Relaxed structures: R-3c Al2O3(01-12) on Pna21 MgSiN2(010)

1 cell of Al2O3(01-12) on 1 of MgSiN2(010), with [2-1-10] along [001]; the film is strained by +4.7% and +2.9% in the plane and −2.3% along its normal. The learned potential PET-MAD placed the film on the substrate, for up to three pairs of terminations. DFT then relaxed up to 6 Å on each side of the interface, with the rest of the substrate held and the rest of the film rigid, and the same atoms of each slab alone.

The interface (20 Al, 12 Mg, 24 N, 30 O and 12 Si atoms), relaxed in r2SCAN+rVV10:
98
Lattice="4.9739 0 0 0 5.2609 0 0 0 48" pbc="T T F"
N 2.893 2.103 6.538
Mg 4.916 2.171 6.694
N 0.722 0.272 6.934
Si 2.347 0.647 7.031
N 3.202 4.99 8.161
Mg 2.475 3.116 8.272
Si 4.932 4.886 8.333
N 0.377 3.203 8.515
N 0.383 0.575 9.754
Si 4.906 2.266 9.931
Mg 2.491 0.452 9.996
N 3.179 2.385 10.125
N 0.697 2.888 11.359
Mg 4.971 4.82 11.537
Si 2.422 3 11.554
N 2.87 4.688 11.746
N 2.87 2.057 12.966
Si 2.422 0.37 13.159
Mg 4.971 2.189 13.176
N 0.694 0.257 13.351
N 3.18 5.004 14.584
Mg 2.485 3.072 14.759
Si 4.909 4.891 14.776
N 0.383 3.204 14.969
N 0.383 0.573 16.189
Mg 2.485 0.441 16.399
Si 4.909 2.261 16.382
N 3.18 2.373 16.574
N 0.694 2.888 17.807
Si 2.422 3 17.999
Mg 4.971 4.82 17.982
N 2.87 4.688 18.192
N 2.87 2.057 19.412
Si 2.42 0.369 19.594
Mg 0.009 2.188 19.645
N 0.693 0.245 19.785
N 3.178 5.004 21.008
Mg 2.496 3.097 21.212
Si 4.902 4.889 21.212
N 0.407 3.212 21.474
N 0.341 0.581 22.583
Mg 2.475 0.533 22.787
Si 4.925 2.234 22.873
N 3.213 2.426 23.049
N 0.74 2.666 24.383
Si 2.439 3.142 24.392
Mg 0.286 4.839 24.41
N 2.388 4.823 24.478
O 3.323 2.855 25.827
O 4.451 0.446 25.963
Al 0.116 2.234 26.192
Al 2.724 5.142 26.25
O 1.655 1.185 26.924
O 1.08 3.76 26.905
Al 2.601 2.662 27.589
Al 0.162 5.211 27.608
O 3.359 4.482 27.921
O 4.332 1.892 27.963
O 0.887 0.088 29.275
O 1.852 2.731 29.278
Al 0.12 1.984 29.627
Al 2.61 4.599 29.642
O 3.574 0.801 30.303
O 4.126 3.443 30.304
Al 2.602 2.264 30.978
Al 0.123 4.894 30.979
O 0.872 1.515 31.342
O 1.853 4.147 31.342
O 3.358 2.362 32.664
O 4.34 4.992 32.665
Al 0.114 1.612 33.027
Al 2.61 4.242 33.028
O 1.64 0.442 33.701
O 1.085 3.072 33.699
Al 2.61 1.901 34.371
Al 0.115 4.532 34.371
O 4.34 1.154 34.734
O 3.358 3.783 34.734
O 1.853 1.999 36.057
O 0.872 4.63 36.056
Al 0.123 1.249 36.42
Al 2.601 3.88 36.419
O 3.572 0.079 37.091
O 4.127 2.71 37.093
Al 2.608 1.536 37.757
Al 0.116 4.167 37.757
O 0.885 0.798 38.162
O 1.84 3.427 38.161
O 3.378 1.594 39.392
O 4.318 4.226 39.392
Al 0.148 0.9 39.876
Al 2.575 3.53 39.876
O 1.097 2.362 40.631
O 1.626 4.992 40.632
Al 2.776 1.213 41.075
Al 4.922 3.844 41.074
O 4.276 0.293 41.477
O 3.421 2.923 41.477

The strained slab of R-3c Al2O3(01-12) alone (20 Al and 30 O atoms), relaxed in r2SCAN+rVV10:
50
Lattice="4.9739 0 0 0 5.2609 0 0 0 28.8" pbc="T T F"
O 4.275 0.593 6.634
O 3.422 3.224 6.634
Al 4.922 2.303 7.034
Al 2.775 4.934 7.035
O 1.626 1.155 7.481
O 1.097 3.785 7.481
Al 2.575 2.62 8.229
Al 0.147 5.251 8.229
O 4.319 1.928 8.717
O 3.378 4.558 8.718
O 0.883 0.091 9.938
O 1.84 2.72 9.938
Al 0.115 1.985 10.353
Al 2.607 4.616 10.353
O 3.574 0.809 11.029
O 4.123 3.439 11.029
Al 2.6 2.264 11.671
Al 0.122 4.894 11.672
O 0.87 1.515 12.035
O 1.852 4.147 12.035
O 3.357 2.362 13.357
O 4.339 4.992 13.357
Al 0.113 1.612 13.72
Al 2.609 4.242 13.721
O 1.639 0.442 14.393
O 1.083 3.072 14.392
Al 2.609 1.901 15.064
Al 0.114 4.532 15.063
O 4.339 1.154 15.427
O 3.357 3.783 15.427
O 1.852 1.999 16.749
O 0.87 4.63 16.749
Al 0.122 1.249 17.113
Al 2.599 3.88 17.112
O 3.57 0.079 17.784
O 4.126 2.71 17.785
Al 2.607 1.536 18.449
Al 0.115 4.167 18.449
O 0.883 0.798 18.854
O 1.838 3.427 18.853
O 3.377 1.594 20.084
O 4.317 4.226 20.085
Al 0.147 0.9 20.569
Al 2.574 3.53 20.569
O 1.096 2.362 21.324
O 1.625 4.992 21.325
Al 2.775 1.213 21.767
Al 4.921 3.844 21.767
O 4.275 0.293 22.169
O 3.42 2.923 22.17

The interface (20 Al, 12 Mg, 24 N, 30 O and 12 Si atoms), relaxed in r2SCAN+rVV10:
98
Lattice="4.9739 0 0 0 5.2609 0 0 0 48" pbc="T T F"
N 0.668 2.891 6.521
Mg 4.923 4.757 6.677
N 2.91 4.677 6.943
Si 2.206 3.144 7.001
N 2.884 2.048 8.125
Si 2.416 0.367 8.31
Mg 4.939 2.175 8.293
N 0.69 0.256 8.496
N 3.176 5.019 9.749
Mg 2.484 3.079 9.948
Si 4.907 4.893 9.929
N 0.373 3.203 10.122
N 0.381 0.576 11.342
Si 4.909 2.261 11.539
Mg 2.485 0.441 11.556
N 3.18 2.373 11.732
N 0.694 2.888 12.964
Mg 4.971 4.82 13.14
Si 2.422 3 13.157
N 2.87 4.688 13.349
N 2.87 2.057 14.569
Si 2.422 0.37 14.762
Mg 4.971 2.189 14.779
N 0.694 0.257 14.954
N 3.18 5.004 16.187
Mg 2.485 3.072 16.362
Si 4.909 4.891 16.379
N 0.383 3.204 16.572
N 0.383 0.573 17.792
Mg 2.485 0.441 18.002
Si 4.909 2.261 17.985
N 3.18 2.373 18.177
N 0.694 2.888 19.41
Si 2.423 3.002 19.598
Mg 4.971 4.821 19.592
N 2.864 4.691 19.782
N 2.875 2.06 21.004
Si 2.425 0.372 21.195
Mg 0.006 2.179 21.23
N 0.698 0.25 21.423
N 3.184 5 22.598
Mg 2.501 3.104 22.794
Si 4.896 4.854 22.833
N 0.454 3.192 23.033
N 0.263 0.515 24.262
Mg 2.501 0.529 24.39
Si 4.897 2.226 24.372
N 3.241 2.469 24.538
O 0.858 2.308 25.844
O 1.99 4.789 25.988
Al 2.668 2.997 26.211
Al 0.281 0.213 26.256
O 3.698 1.418 26.948
O 4.229 4.075 26.896
Al 2.72 0.008 27.626
Al 0.19 2.599 27.609
O 0.974 0.76 27.956
O 1.942 3.327 27.972
O 4.424 2.514 29.294
O 3.459 5.137 29.294
Al 0.209 0.635 29.654
Al 2.693 3.252 29.652
O 1.726 1.795 30.327
O 1.175 4.431 30.317
Al 2.697 0.341 30.997
Al 0.202 2.971 30.997
O 4.428 1.088 31.361
O 3.446 3.72 31.361
O 1.94 0.243 32.683
O 0.959 2.872 32.682
Al 0.211 0.993 33.047
Al 2.688 3.623 33.046
O 3.659 2.163 33.717
O 4.215 4.793 33.719
Al 2.689 0.703 34.389
Al 0.21 3.333 34.389
O 0.959 1.452 34.753
O 1.941 4.081 34.753
O 3.446 0.605 36.074
O 4.427 3.236 36.075
Al 0.201 1.355 36.438
Al 2.698 3.986 36.439
O 1.728 2.525 37.111
O 1.172 5.155 37.109
Al 2.691 1.067 37.775
Al 0.208 3.698 37.775
O 4.414 1.808 38.179
O 3.459 4.437 38.18
O 1.919 1.009 39.411
O 0.979 3.641 39.41
Al 0.175 1.705 39.895
Al 2.722 4.335 39.894
O 3.672 2.873 40.65
O 4.2 0.243 40.65
Al 2.523 1.391 41.093
Al 0.376 4.022 41.093
O 1.022 2.312 41.495
O 1.877 4.942 41.495
